Relaxed point defects in Na2PbC4O8 (C2/c)

Each is one defect in a periodic cell, named by the atoms that it adds and removes. Nearby atoms may have rearranged, and its site needn't be the most stable one. Unless it was free, the lattice is the bulk crystal's, which may come from another functional.

C in place of one Na atom (C25Na11O48Pb6, charge +1), loosely relaxed in r2SCAN:
90
Lattice="-5.2204 8.3346 0.1451 -5.2204 -8.3346 0.1451 -4.6294 0 12.9345" pbc="T T T"
Na -3.419 -2.538 0.605
Na -3.579 2.885 0.597
O -5.261 -7.087 0.987
C -9.118 1.047 0.98
O -5.668 3.948 0.953
O -5.471 -1.669 1.175
O -3.11 -0.255 1.197
O -8.506 2.147 1.506
O -8.411 -3.322 1.618
C -5.609 5.05 1.552
C -5.531 -5.906 1.652
C -5.459 -0.542 1.738
C -4.109 0.244 1.773
O -6.631 -5.531 1.943
C -4.192 -5.302 1.94
O -6.611 5.751 1.889
C -4.205 5.597 1.956
O -6.455 0 2.295
O -4.118 1.353 2.393
O -3.893 -4.338 2.58
O -9.383 -1.788 2.921
Pb -6.346 7.582 3.445
Pb -6.22 2.077 3.504
Pb -6.636 -3.163 3.564
O -3.376 -1.47 4.143
O -8.603 1.29 4.245
O -8.65 -4.232 4.415
O -6.197 -5.326 4.726
C -3.4 -2.565 4.778
O -6.207 5.71 4.845
C -8.617 0.218 4.911
C -8.582 -5.366 4.971
O -6.198 0.233 5.038
C -7.183 -6.014 5.127
O -4.431 -3.124 5.232
C -7.244 -0.453 5.193
C -7.252 5.071 5.186
O -4.358 2.334 5.269
O -9.632 -0.359 5.383
O -7.136 -7.156 5.643
O -7.248 -1.66 5.578
O -7.247 3.944 5.73
Na -4.015 0.116 5.961
Na -9.33 2.891 6.019
Na -9.347 -2.641 6.068
Na -5.775 -2.87 7.222
Na -11.025 -0.077 7.328
Na -5.798 2.684 7.285
O -7.877 -3.893 7.468
O -7.906 1.604 7.502
O -7.897 7.186 7.509
O -5.478 0.413 7.87
O -10.706 3.189 7.892
C -7.874 -5.017 8.041
O -10.716 -2.35 7.969
C -7.884 0.465 8.028
C -7.884 6.057 8.061
C -6.498 -5.722 8.224
O -8.908 -0.225 8.317
C -6.497 -0.187 8.299
C -6.502 5.395 8.303
O -8.91 5.401 8.404
O -8.897 -5.628 8.458
O -6.497 -1.304 8.894
O -6.482 4.302 8.931
O -11.721 1.493 8.952
Pb -8.713 -2.168 9.72
Pb -8.676 3.448 9.816
Pb -8.667 -7.693 9.866
O -5.722 1.613 10.586
O -10.943 4.215 10.661
O -10.856 -1.4 10.813
O -8.448 -0.209 11.15
C -10.848 -0.221 11.285
C -5.692 2.662 11.279
C -10.951 5.312 11.289
O -8.54 5.351 11.287
O -8.494 -5.764 11.421
C -9.466 0.436 11.53
C -9.594 6.038 11.471
O -6.752 -2.475 11.64
O -11.857 0.451 11.594
O -6.684 3.285 11.745
O -9.62 7.245 11.8
C -9.51 -5.158 11.854
Na -6.41 -0.152 12.118
O -9.44 1.56 12.093
Na -11.502 2.625 12.3
Na -11.728 -2.729 12.604
O -9.47 -4.242 12.728

C in place of one Na atom (C25Na11O48Pb6, charge +3), loosely relaxed in r2SCAN:
90
Lattice="-5.2204 8.3346 0.1451 -5.2204 -8.3346 0.1451 -4.6294 0 12.9345" pbc="T T T"
Na -3.374 -2.553 0.602
Na -3.614 2.833 0.613
O -5.311 -7.209 0.933
C -9.181 0.84 0.918
O -5.677 3.944 0.934
O -3.145 -0.257 1.144
O -5.43 -1.79 1.271
O -8.505 1.877 1.468
C -5.607 5.037 1.544
C -5.515 -6.029 1.629
O -8.408 -3.348 1.579
C -4.127 0.2 1.782
O -6.585 -5.55 1.857
C -4.133 -5.523 1.942
C -5.41 -0.685 1.879
C -4.197 5.563 1.943
O -6.599 5.752 1.883
O -4.162 1.331 2.356
O -3.769 -4.552 2.524
O -6.354 -0.245 2.596
O -9.357 -1.838 2.928
Pb -6.69 -3.132 3.524
Pb -6.34 7.535 3.476
Pb -6.219 1.991 3.563
O -8.653 1.205 4.237
O -3.349 -1.441 4.303
O -8.68 -4.293 4.368
O -6.216 -5.357 4.735
C -3.403 -2.595 4.829
O -6.221 5.614 4.812
C -8.661 0.158 4.94
C -8.598 -5.404 4.955
C -7.272 4.984 5.146
C -7.194 -6.019 5.182
O -4.441 -3.156 5.26
C -7.287 -0.462 5.307
O -6.282 0.303 5.322
O -4.373 2.286 5.259
O -9.682 -0.418 5.408
O -7.262 -1.693 5.602
O -7.283 3.83 5.634
O -7.141 -7.104 5.82
Na -9.388 -2.681 6
Na -4.017 0.111 5.991
Na -9.364 2.852 5.954
Na -5.829 -2.906 7.141
Na -5.814 2.685 7.163
Na -10.943 0.01 7.374
O -7.967 -3.955 7.491
O -7.81 1.715 7.753
O -10.763 -2.245 7.924
O -10.748 3.181 7.982
C -7.93 -5.06 8.067
C -7.795 0.525 8.149
O -5.354 0.458 8.134
O -7.816 7.538 8.234
C -6.546 -5.716 8.301
O -8.828 -0.182 8.346
C -6.527 5.5 8.291
C -7.887 6.259 8.324
C -6.42 -0.184 8.412
O -8.933 5.584 8.42
O -8.961 -5.7 8.469
O -6.483 -1.357 8.848
O -6.523 4.34 8.784
O -11.771 1.525 9.086
Pb -8.731 -2.136 9.711
Pb -8.656 -7.551 9.82
Pb -8.631 3.45 9.75
O -5.617 1.598 10.512
O -10.945 -1.381 10.726
O -10.835 4.304 10.729
O -4.488 -0.817 10.907
C -10.962 -0.213 11.178
O -8.558 -0.222 11.158
O -8.447 5.628 11.173
C -9.517 6.253 11.165
C -10.845 -5.667 11.332
O -8.424 -5.732 11.294
C -10.867 5.446 11.252
O -11.991 0.49 11.423
C -9.575 0.455 11.484
O -6.642 3.253 11.632
C -9.452 -5.102 11.714
O -6.627 -2.333 11.65
O -9.552 1.596 11.999
Na -6.486 -0.073 12.117
Na -11.507 2.703 12.318
O -9.409 -4.126 12.489
Na -11.62 -2.797 12.657

C in place of one Na atom (C25Na11O48Pb6, charge -1), loosely relaxed in r2SCAN:
90
Lattice="-5.2204 8.3346 0.1451 -5.2204 -8.3346 0.1451 -4.6294 0 12.9345" pbc="T T T"
Na -3.497 -2.607 0.669
Na -3.528 2.911 0.719
O -5.337 -7.23 1.042
O -5.553 -1.569 1.04
C -9.23 0.877 0.988
O -5.637 4.011 0.991
O -3.142 -0.301 1.336
O -8.623 2.009 1.436
O -8.394 -3.193 1.546
C -5.559 -5.943 1.597
C -5.579 5.135 1.55
C -5.532 -0.487 1.68
C -4.346 -5.379 1.771
C -4.16 0.234 1.845
O -6.578 5.865 1.823
O -6.743 -5.52 1.927
C -9.398 -2.658 2.098
O -6.537 0.066 2.204
O -3.999 -4.238 2.253
O -4.168 1.33 2.481
O -9.367 -1.758 2.968
Pb -6.405 -3.547 3.239
Pb -6.306 7.654 3.427
Pb -6.34 2.046 3.472
O -3.326 -1.497 4.154
O -8.581 -4.344 4.291
O -8.571 1.282 4.382
O -6.148 -5.44 4.809
C -3.346 -2.607 4.761
O -6.155 5.671 4.79
C -8.558 -5.431 4.927
C -8.565 0.182 4.997
O -6.153 0.218 4.985
C -7.171 -6.093 5.158
O -4.366 -3.177 5.221
C -7.182 -0.481 5.244
C -7.192 5.041 5.157
O -4.351 2.329 5.272
O -9.579 -0.401 5.469
O -7.165 -7.223 5.71
O -7.165 -1.63 5.737
O -7.185 3.929 5.74
Na -9.26 -2.701 5.949
Na -4.033 0.076 5.963
Na -9.291 2.884 6.045
Na -5.771 -2.9 7.153
Na -5.748 2.649 7.232
O -7.862 -3.927 7.428
Na -11.01 -0.121 7.387
O -7.853 1.61 7.543
O -7.884 7.112 7.464
O -10.693 -2.415 7.937
O -5.459 0.39 7.915
O -10.693 3.178 7.934
C -7.867 -5.029 8.038
C -7.868 5.991 8.023
C -7.858 0.48 8.095
C -6.481 -0.212 8.338
C -6.48 5.34 8.278
O -8.895 -0.157 8.438
C -11.716 2.596 8.392
O -8.891 5.32 8.353
O -8.897 -5.616 8.469
O -6.494 -1.341 8.905
O -6.462 4.256 8.926
O -11.725 1.481 8.973
Pb -8.729 -2.183 9.834
Pb -8.663 3.405 9.833
Pb -8.689 -7.591 10.064
O -10.896 -1.225 10.649
O -5.717 1.593 10.847
O -10.912 4.133 10.759
O -8.539 5.409 11.163
O -8.446 -0.256 11.31
C -10.846 -0.116 11.256
C -10.939 5.266 11.32
O -8.544 -5.548 11.434
C -9.609 6.048 11.415
C -10.947 -5.592 11.527
C -9.452 0.448 11.623
O -11.83 0.568 11.623
C -9.592 -4.876 11.705
O -6.734 -2.514 11.668
O -9.671 7.252 11.736
O -6.758 3.355 11.772
O -9.61 -3.664 12.049
O -9.414 1.555 12.214
Na -6.386 -0.153 12.342
Na -11.737 -2.655 12.52
Na -11.602 2.648 12.523

C in place of one Na atom (C25Na11O48Pb6, charge +2, atomic moments summing to 0.9 μB), loosely relaxed in r2SCAN:
90
Lattice="-5.2204 8.3346 0.1451 -5.2204 -8.3346 0.1451 -4.6294 0 12.9345" pbc="T T T"
Na -3.395 -2.554 0.618
Na -3.592 2.872 0.604
O -5.668 3.974 0.916
O -5.292 -7.135 0.971
C -9.159 0.929 0.96
O -5.453 -1.737 1.238
O -3.139 -0.249 1.162
O -8.5 1.998 1.483
C -5.602 5.062 1.536
O -8.402 -3.324 1.59
C -5.516 -5.951 1.653
C -5.431 -0.627 1.836
C -4.128 0.229 1.772
O -6.596 -5.51 1.914
C -4.144 -5.417 1.948
C -4.194 5.589 1.946
O -6.597 5.771 1.879
O -4.156 1.362 2.344
O -6.389 -0.16 2.517
O -3.792 -4.453 2.557
O -9.361 -1.814 2.934
Pb -6.665 -3.133 3.538
Pb -6.329 7.588 3.461
Pb -6.211 2.025 3.55
O -3.35 -1.444 4.229
O -8.628 1.246 4.247
O -8.668 -4.257 4.384
O -6.201 -5.325 4.715
C -3.397 -2.576 4.798
O -6.206 5.666 4.831
C -8.634 0.186 4.932
C -8.586 -5.379 4.954
C -7.179 -6.004 5.142
O -4.434 -3.14 5.225
O -6.238 0.295 5.226
C -7.256 5.031 5.162
C -7.256 -0.448 5.268
O -4.355 2.307 5.256
O -9.65 -0.4 5.395
O -7.239 -1.671 5.59
O -7.121 -7.119 5.717
O -7.262 3.888 5.673
Na -9.359 -2.662 6.041
Na -3.999 0.112 6.003
Na -9.353 2.875 6.001
Na -5.784 -2.869 7.185
Na -5.821 2.668 7.224
Na -11.001 -0.055 7.348
O -7.884 -3.902 7.479
O -7.886 1.645 7.615
O -7.881 7.32 7.768
O -10.721 -2.332 7.947
O -10.721 3.19 7.919
C -7.893 -5.021 8.048
O -5.444 0.455 8.041
C -7.865 0.484 8.088
C -7.881 6.115 8.137
C -6.507 -5.721 8.255
O -8.889 -0.225 8.326
C -6.503 5.415 8.288
C -6.482 -0.182 8.377
O -8.91 5.42 8.367
O -8.925 -5.632 8.45
O -6.504 -1.331 8.889
O -6.485 4.294 8.867
O -11.72 1.512 9.015
Pb -8.734 -2.169 9.709
Pb -8.646 3.44 9.765
Pb -8.668 -7.617 9.871
O -5.691 1.61 10.578
O -10.916 4.238 10.678
O -10.905 -1.371 10.758
O -8.493 -0.221 11.142
C -10.893 -0.205 11.234
O -8.52 5.482 11.187
C -10.938 5.352 11.265
C -9.585 6.134 11.298
C -10.896 -5.662 11.401
O -8.475 -5.724 11.39
O -9.701 7.385 11.417
C -9.502 0.449 11.502
O -11.895 0.493 11.533
O -6.718 -2.437 11.648
O -6.682 3.285 11.7
C -9.498 -5.116 11.818
O -9.474 1.579 12.043
Na -6.469 -0.127 12.116
Na -11.498 2.668 12.308
Na -11.674 -2.767 12.613
O -9.474 -4.173 12.65

C in place of one Pb atom (C25Na12O48Pb5, charge +2), loosely relaxed in r2SCAN:
90
Lattice="-5.2204 8.3346 0.1451 -5.2204 -8.3346 0.1451 -4.6294 0 12.9345" pbc="T T T"
Na -3.644 2.984 0.52
Na -3.511 -2.455 0.59
Na -8.432 -0.344 0.741
O -5.158 -7.13 0.775
O -5.606 -1.317 0.917
O -5.706 3.869 1.049
O -8.55 -3.12 1.274
O -3.142 -0.249 1.425
C -5.382 -6.276 1.587
C -5.551 -0.248 1.552
C -5.685 5.007 1.581
C -4.306 5.724 1.717
C -4.142 0.312 1.938
O -6.569 0.464 1.867
O -8.553 3.369 2.009
O -6.712 5.639 1.979
O -6.586 -6.065 2.176
C -4.458 -5.226 2.164
O -9.517 -1.512 2.502
O -4.106 1.324 2.713
O -5.195 -4.547 3.11
C -6.364 -5.244 3.318
Pb -6.379 2.194 3.421
Pb -6.417 7.514 3.414
O -7.459 -4.446 3.547
O -3.316 -1.586 4.235
O -8.637 1.341 4.158
O -6.221 -6.114 4.435
C -8.243 -5.054 4.503
O -4.107 3.658 4.682
C -8.618 0.299 4.891
O -6.19 0.385 4.898
O -6.09 5.686 4.871
C -8.505 5.661 5.039
C -7.424 -6.202 5.053
C -7.217 -0.303 5.232
C -7.1 5.011 5.238
O -9.627 -0.248 5.405
O -4.26 -3.217 5.452
O -7.044 3.884 5.791
O -7.711 -7.029 5.874
O -7.173 -1.377 5.859
Na -4.298 -0.328 5.997
Na -9.269 -2.473 6.203
Na -9.11 2.908 6.198
Na -5.794 -2.875 7.227
O -7.886 -3.922 7.394
Na -10.993 -0.123 7.527
Na -5.835 2.689 7.471
O -7.882 1.576 7.594
O -7.875 7.164 7.573
O -10.743 3.121 7.759
O -5.467 0.381 7.904
C -7.888 -5.027 7.994
O -10.697 -2.389 8.054
C -7.86 0.436 8.122
C -7.87 6.031 8.119
C -6.514 -5.726 8.197
O -8.915 -5.641 8.402
O -8.885 -0.241 8.43
C -6.476 -0.213 8.377
O -8.901 5.362 8.423
C -6.489 5.38 8.399
O -6.458 -1.306 9.007
O -11.715 1.549 9.027
O -6.477 4.307 9.067
Pb -8.681 -7.623 9.843
Pb -8.694 3.422 9.841
Pb -8.685 -2.177 9.851
O -5.674 1.584 10.593
O -10.902 -1.308 10.741
O -10.911 4.276 10.662
O -8.475 -5.646 11.325
C -10.887 -0.197 11.339
O -8.481 -0.233 11.305
O -8.477 5.344 11.255
C -10.889 5.353 11.324
C -10.884 -5.71 11.452
C -9.503 0.453 11.597
C -9.506 6.019 11.555
C -9.505 -5.05 11.748
O -6.669 -2.424 11.702
O -11.9 0.412 11.781
O -6.67 3.147 11.856
Na -6.357 -0.124 12.124
O -9.486 1.599 12.112
O -9.49 7.168 12.065
Na -11.56 2.687 12.313
O -9.513 -3.997 12.439
Na -11.584 -2.865 12.466

C in place of one Pb atom (C25Na12O48Pb5, charge -2), loosely relaxed in r2SCAN:
90
Lattice="-5.2204 8.3346 0.1451 -5.2204 -8.3346 0.1451 -4.6294 0 12.9345" pbc="T T T"
Na -3.525 -2.625 0.67
O -5.544 -1.37 0.677
Na -3.45 2.994 0.883
Na -8.639 -0.008 0.961
O -5.727 -7.503 1.166
O -8.581 -2.978 1.237
O -5.618 3.902 1.15
C -5.396 -6.288 1.445
O -3.142 -0.439 1.381
C -5.53 -0.419 1.487
O -8.209 2.306 1.485
C -4.2 -5.659 1.56
C -5.647 5.046 1.678
O -6.387 -5.325 1.806
C -4.146 0.185 1.82
C -4.296 5.796 1.789
O -4.486 -4.336 1.978
O -6.547 0.134 1.994
O -6.691 5.665 2.037
C -5.821 -4.139 2.097
O -4.112 1.278 2.451
O -9.495 -1.483 2.635
Pb -6.367 2.099 3.417
Pb -6.401 7.778 3.376
O -3.326 -1.474 4.189
O -8.767 -4.436 4.27
O -8.586 1.299 4.352
O -6.184 0.155 4.873
O -6.127 5.732 4.866
C -8.678 -5.472 4.956
C -8.589 0.198 4.971
C -8.537 5.769 4.975
O -6.264 -5.366 5.067
C -7.158 5.072 5.168
C -7.266 -6.071 5.278
C -7.213 -0.458 5.273
O -4.446 2.228 5.319
O -4.294 -3.096 5.397
O -9.608 -0.386 5.425
O -7.162 3.921 5.69
O -7.261 -7.254 5.768
Na -9.189 -2.734 5.835
Na -4.096 0.013 5.899
O -7.217 -1.502 5.963
Na -9.337 2.935 5.962
Na -5.831 -2.952 7.045
Na -5.779 2.65 7.16
Na -11.05 -0.117 7.307
O -7.9 1.614 7.519
O -7.906 -3.924 7.565
O -7.912 7.172 7.601
O -5.5 0.426 7.935
O -10.718 -2.381 7.989
C -7.887 -5.053 8.11
C -7.9 0.492 8.083
O -10.7 3.227 8.085
C -7.894 6.021 8.097
C -6.503 5.351 8.301
O -8.937 -0.151 8.423
C -6.517 -0.172 8.372
O -8.916 5.349 8.425
O -8.911 -5.704 8.469
C -11.717 2.618 8.507
O -6.479 4.235 8.897
O -6.513 -1.262 9.009
O -11.709 1.509 9.11
Pb -8.745 -2.131 9.823
Pb -8.689 -7.642 9.947
Pb -8.659 3.426 9.858
O -10.912 -1.2 10.659
O -5.649 1.489 10.821
O -10.821 4.2 10.873
O -8.427 5.444 11.169
O -8.463 -5.659 11.348
O -8.466 -0.185 11.267
C -10.877 -0.146 11.35
C -10.825 5.332 11.437
C -10.868 -5.702 11.516
C -9.481 0.477 11.64
C -9.457 6.063 11.562
C -9.507 -5 11.671
O -6.613 -2.434 11.78
O -11.879 0.439 11.842
O -6.68 3.233 11.785
O -9.509 -3.789 12.025
O -9.461 7.215 12.06
O -9.447 1.582 12.234
Na -6.379 -0.168 12.352
Na -11.584 -2.85 12.607
Na -11.56 2.658 12.556

C in place of one Pb atom (C25Na12O48Pb5, charge +1, atomic moments summing to 0.7 μB), loosely relaxed in r2SCAN:
90
Lattice="-5.2204 8.3346 0.1451 -5.2204 -8.3346 0.1451 -4.6294 0 12.9345" pbc="T T T"
Na -3.573 2.902 0.649
Na -3.549 -2.607 0.691
O -5.396 -7.227 0.755
Na -8.605 -0.164 0.764
O -5.655 -1.38 0.914
O -5.668 3.862 1.067
O -8.514 -3.168 1.316
O -3.2 -0.34 1.445
C -5.606 -0.311 1.548
C -5.45 -6.278 1.55
C -5.65 5.002 1.592
C -4.267 5.706 1.736
O -8.543 3.216 1.829
C -4.199 0.257 1.924
O -6.627 0.399 1.863
C -4.497 -5.339 1.997
O -6.68 5.64 1.975
O -6.676 -5.977 2.217
O -9.473 -1.523 2.508
O -4.163 1.305 2.64
O -5.158 -4.523 3
C -6.304 -5.172 3.276
Pb -6.425 2.194 3.387
Pb -6.388 7.545 3.36
O -7.382 -4.358 3.65
O -3.287 -1.543 4.249
O -8.587 1.34 4.253
O -6.077 -6.079 4.435
C -8.122 -5.049 4.56
O -3.996 3.602 4.789
O -6.073 5.688 4.838
C -8.569 0.267 4.931
O -6.157 0.343 4.881
C -7.256 -6.201 5.045
C -8.484 5.694 5.034
C -7.17 -0.348 5.238
C -7.085 5.026 5.218
O -4.239 -3.185 5.447
O -9.58 -0.298 5.423
O -7.039 3.898 5.774
O -7.528 -7.055 5.854
O -7.125 -1.424 5.867
Na -4.228 -0.237 5.98
Na -9.132 2.908 6.142
Na -9.247 -2.519 6.185
Na -5.777 -2.862 7.225
Na -5.823 2.701 7.412
O -7.869 -3.885 7.487
Na -10.991 -0.123 7.487
O -7.874 1.593 7.56
O -7.877 7.166 7.575
O -10.737 3.124 7.781
O -5.466 0.398 7.885
C -7.879 -5.02 8.025
O -10.701 -2.397 8.037
C -7.859 0.462 8.107
C -7.871 6.034 8.121
C -6.51 -5.73 8.215
O -8.912 -5.656 8.384
O -8.885 -0.204 8.432
C -6.475 -0.19 8.368
O -8.901 5.372 8.44
C -6.492 5.373 8.385
O -6.455 -1.273 9.014
O -11.716 1.533 9.026
O -6.482 4.294 9.044
Pb -8.703 -7.621 9.852
Pb -8.698 -2.144 9.883
Pb -8.694 3.419 9.867
O -5.715 1.574 10.59
O -10.931 -1.251 10.722
O -10.927 4.257 10.712
O -8.497 5.36 11.249
O -8.513 -5.658 11.318
O -8.506 -0.184 11.319
C -5.7 2.63 11.281
C -10.918 -0.16 11.354
C -10.909 5.345 11.356
C -9.534 0.486 11.634
C -9.529 6.023 11.565
C -9.548 -5.013 11.659
O -6.689 -2.426 11.73
O -11.933 0.44 11.807
O -6.708 3.163 11.823
O -9.516 7.173 12.066
O -9.552 -3.87 12.181
Na -6.385 -0.12 12.232
O -9.523 1.617 12.181
Na -11.634 2.706 12.439
Na -11.626 -2.844 12.487

C in place of one Pb atom (C25Na12O48Pb5, charge -1, atomic moments summing to 0.6 μB), loosely relaxed in r2SCAN:
90
Lattice="-5.2204 8.3346 0.1451 -5.2204 -8.3346 0.1451 -4.6294 0 12.9345" pbc="T T T"
Na -3.525 -2.611 0.69
O -5.569 -1.405 0.747
Na -3.488 2.979 0.83
Na -8.612 -0.015 0.917
O -5.749 -7.249 1.037
O -5.636 3.871 1.128
O -8.587 -3.017 1.219
O -3.132 -0.425 1.329
C -5.467 -6.142 1.531
C -5.529 -0.402 1.492
O -8.299 2.437 1.547
C -4.218 -5.524 1.722
C -5.666 5.011 1.663
C -4.318 5.786 1.733
C -4.126 0.185 1.806
O -6.532 0.222 1.947
O -6.426 -5.222 1.969
O -6.71 5.598 2.072
O -4.489 -4.275 2.289
C -5.837 -4.081 2.426
O -9.541 -1.452 2.515
O -4.068 1.265 2.462
Pb -6.215 2.105 3.507
Pb -6.423 7.689 3.46
O -3.319 -1.514 4.183
O -8.712 -4.454 4.303
O -8.546 1.285 4.296
O -6.144 0.141 4.857
C -8.558 0.182 4.911
O -6.112 5.734 4.881
C -8.625 -5.502 4.967
O -6.202 -5.461 5.01
C -8.522 5.726 4.972
C -7.22 -6.139 5.237
C -7.185 -0.47 5.245
C -7.136 5.051 5.177
O -9.581 -0.417 5.342
O -4.399 2.198 5.332
O -4.276 -3.155 5.374
O -7.23 -7.334 5.695
O -7.117 3.903 5.695
Na -9.163 -2.743 5.851
O -7.193 -1.507 5.939
Na -4.077 -0.016 5.906
Na -9.293 2.89 5.985
Na -5.814 -2.967 7.02
Na -5.756 2.654 7.207
Na -11.018 -0.131 7.299
O -7.883 1.6 7.501
O -7.886 -3.926 7.564
O -7.896 7.183 7.613
O -5.477 0.407 7.919
O -10.707 -2.386 7.999
C -7.873 -5.056 8.108
C -7.878 0.477 8.06
O -10.69 3.198 8.061
C -7.884 6.025 8.094
C -6.496 5.356 8.316
O -8.918 -0.173 8.384
C -6.498 -0.182 8.363
O -8.914 5.352 8.393
O -8.899 -5.699 8.481
C -11.711 2.598 8.486
O -6.481 4.249 8.929
O -6.497 -1.26 9.02
O -11.71 1.481 9.077
Pb -8.734 -2.098 9.795
Pb -8.699 3.442 9.838
Pb -8.702 -7.674 9.873
O -10.921 -1.219 10.688
O -5.716 1.538 10.669
O -10.867 4.224 10.855
O -8.478 5.478 11.149
O -8.485 -0.158 11.235
C -5.702 2.633 11.296
O -8.509 -5.718 11.38
C -10.893 -0.15 11.356
C -10.872 5.351 11.431
C -9.502 0.492 11.622
C -9.508 6.09 11.554
C -9.536 -5.037 11.674
O -6.66 -2.425 11.786
O -11.901 0.43 11.846
O -6.705 3.217 11.789
O -9.516 7.24 12.065
O -9.525 -3.881 12.167
O -9.473 1.595 12.22
Na -6.413 -0.128 12.29
Na -11.624 -2.808 12.51
Na -11.575 2.661 12.54

C in place of one O atom (C25Na12O47Pb6, charge +2), loosely relaxed in r2SCAN:
90
Lattice="-5.2204 8.3346 0.1451 -5.2204 -8.3346 0.1451 -4.6294 0 12.9345" pbc="T T T"
Na -3.568 -2.696 0.604
Na -3.453 3.058 0.72
Na -8.712 0.138 0.854
O -5.614 -1.605 1.003
O -5.588 4.048 1.107
O -5.599 -7.226 1.225
O -8.39 2.436 1.395
C -5.586 -0.482 1.542
O -3.161 -0.499 1.5
C -5.627 5.167 1.647
C -5.558 -6.044 1.651
C -4.17 -5.334 1.771
C -4.202 0.197 1.764
O -8.455 -3.041 1.86
O -6.599 0.183 1.927
O -6.725 5.793 1.878
O -6.571 -5.367 2.007
C -9.517 -2.471 2.187
O -4.194 1.373 2.172
O -4.152 -4.232 2.388
O -9.626 -1.356 2.794
Pb -6.316 2.136 3.212
Pb -6.676 7.56 3.245
Pb -6.303 -3.492 3.481
O -8.726 1.396 3.889
O -3.388 -1.578 4.036
O -8.137 -4.78 4.385
C -7.887 -6.003 4.647
O -6.142 5.69 4.631
C -6.377 -6.371 4.745
C -8.773 0.518 4.722
O -6.421 0.284 4.845
O -3.524 1.474 4.784
O -5.601 -5.398 5.007
C -11.205 0.619 4.973
C -8.528 5.76 4.977
C -7.513 -0.281 5.149
C -7.136 5.079 5.141
O -9.928 0.15 5.331
O -4.278 -2.986 5.498
O -7.665 -1.388 5.699
O -7.072 3.999 5.768
Na -4.336 -0.21 5.949
Na -9.332 -2.984 6.017
Na -9.126 3.26 6.577
Na -5.846 -2.862 7.437
Na -5.868 2.663 7.416
O -7.901 -3.938 7.524
O -7.922 7.151 7.549
O -7.935 1.63 7.551
Na -11.057 -0.18 7.692
O -5.55 0.374 7.822
O -10.729 -2.458 7.919
C -7.901 -5.093 8.011
C -7.931 0.506 8.113
C -7.893 6.028 8.12
O -8.925 -5.814 8.205
O -10.72 3.236 8.175
C -6.559 -0.177 8.339
C -6.508 5.349 8.335
O -8.955 -0.134 8.48
C -11.752 2.614 8.525
O -8.912 5.377 8.495
O -6.543 -1.26 8.988
O -6.492 4.289 9.022
O -11.768 1.5 9.124
Pb -8.763 -7.671 9.81
Pb -8.726 -2.113 9.898
Pb -8.724 3.437 10.026
O -5.754 1.531 10.618
O -10.974 -1.199 10.664
O -10.929 4.324 10.822
O -8.541 -5.654 11.142
C -5.715 2.622 11.254
O -8.561 -0.178 11.397
C -10.971 -0.136 11.35
C -10.928 5.421 11.447
O -8.519 5.36 11.492
C -9.557 -5.021 11.552
C -9.589 0.517 11.65
O -6.729 -2.313 11.729
O -11.988 0.418 11.845
O -6.699 3.188 11.805
C -9.546 6.054 11.767
O -9.533 -3.885 12.091
O -9.579 1.669 12.158
Na -6.405 -0.041 12.278
O -9.533 7.179 12.319
Na -11.582 -2.81 12.393
Na -11.69 2.702 12.369

C in place of one O atom (C25Na12O47Pb6, charge +4, atomic moments summing to 1.5 μB), loosely relaxed in r2SCAN:
90
Lattice="-5.2204 8.3346 0.1451 -5.2204 -8.3346 0.1451 -4.6294 0 12.9345" pbc="T T T"
Na -3.602 -2.686 0.501
Na -8.732 0.086 0.84
Na -3.486 2.936 0.765
O -5.639 -1.624 0.984
O -5.61 3.974 1.073
O -8.506 2.386 1.318
O -5.626 -7.407 1.457
C -5.606 -0.501 1.528
O -3.186 -0.504 1.45
C -5.635 5.107 1.582
C -4.286 -5.387 1.685
C -5.634 -6.179 1.778
C -4.22 0.153 1.825
O -6.722 5.773 1.761
O -8.468 -3.166 1.873
O -6.621 0.178 1.882
O -6.646 -5.557 2.203
O -4.316 -4.216 2.161
C -9.524 -2.554 2.159
O -4.197 1.258 2.402
O -9.608 -1.426 2.739
Pb -6.629 7.557 3.07
Pb -6.38 2.12 3.191
Pb -6.353 -3.415 3.344
O -8.737 1.312 3.848
O -3.317 -1.497 3.966
O -8.051 -4.703 4.622
O -6.081 5.783 4.586
C -8.758 0.477 4.72
C -6.315 -6.331 4.834
O -6.425 0.26 4.84
C -7.799 -5.92 4.874
C -11.135 0.6 4.871
C -8.474 5.822 4.888
O -5.44 -5.478 5.01
O -3.353 1.536 5.141
C -7.073 5.169 5.099
C -7.503 -0.309 5.179
O -9.94 0.134 5.345
O -4.245 -2.95 5.362
O -7.644 -1.396 5.768
O -6.995 4.114 5.766
Na -4.347 -0.256 5.936
Na -9.295 -3.01 6.067
Na -9.017 3.392 6.635
Na -5.845 2.68 7.342
Na -5.849 -2.836 7.388
O -7.897 7.094 7.531
O -7.902 1.664 7.559
O -7.922 -3.767 7.84
O -5.538 0.388 7.841
Na -11.087 -0.2 7.89
O -10.677 -2.446 8.089
C -7.924 0.545 8.12
O -10.764 3.228 8.073
C -7.871 5.968 8.087
C -7.938 -4.985 8.171
O -8.97 -5.695 8.318
C -6.552 -0.158 8.345
C -6.565 -5.67 8.385
O -8.887 5.268 8.382
C -6.485 5.317 8.417
O -8.958 -0.073 8.499
O -6.548 -1.244 8.991
O -11.799 1.552 9.135
O -6.491 4.26 9.095
Pb -8.774 -7.619 9.825
Pb -8.72 -2.073 9.846
Pb -8.733 3.416 10.01
O -10.976 -1.153 10.566
O -5.722 1.538 10.733
O -10.947 4.308 10.727
O -8.528 -5.564 11.108
C -10.975 -0.128 11.309
C -10.962 5.405 11.338
C -9.559 -4.916 11.417
O -8.557 -0.191 11.392
O -8.555 5.36 11.415
C -10.917 -5.673 11.454
O -6.775 -2.307 11.572
O -9.59 -3.687 11.723
C -9.583 0.497 11.666
C -9.584 6.042 11.705
O -11.993 0.412 11.808
O -6.658 3.203 11.913
O -9.583 1.618 12.228
Na -11.636 -2.776 12.324
Na -6.419 -0.077 12.261
O -9.581 7.151 12.287
Na -11.689 2.694 12.369
